Relaxed crystal structures

Rb4CdBr6 (R-3c), relaxed in r2SCAN:
{"group": "R-3c", "cell": {"a": 13.109, "c": 16.361}, "sites": [["Rb", "6a", 0, 0, 0.25], ["Rb", "18e", 0.3771, 0, 0.25], ["Cd", "6b", 0, 0, 0], ["Br", "36f", 0.0299, 0.1887, 0.4007]]}

Li4OsH6 (R-3c), relaxed in r2SCAN:
{"group": "R-3c", "cell": {"a": 8.196, "c": 10.071}, "sites": [["Li", "6a", 0, 0, 0.25], ["Li", "18e", 0.3988, 0, 0.25], ["Os", "6b", 0, 0, 0], ["H", "36f", 0.0445, 0.1889, 0.4014]]}

Ca4SiO6 (R-3c), relaxed in r2SCAN:
{"group": "R-3c", "cell": {"a": 9.056, "c": 11.024}, "sites": [["Ca", "6a", 0, 0, 0.25], ["Ca", "18e", 0.3636, 0, 0.25], ["Si", "6b", 0, 0, 0], ["O", "36f", 0.0262, 0.1774, 0.404]]}
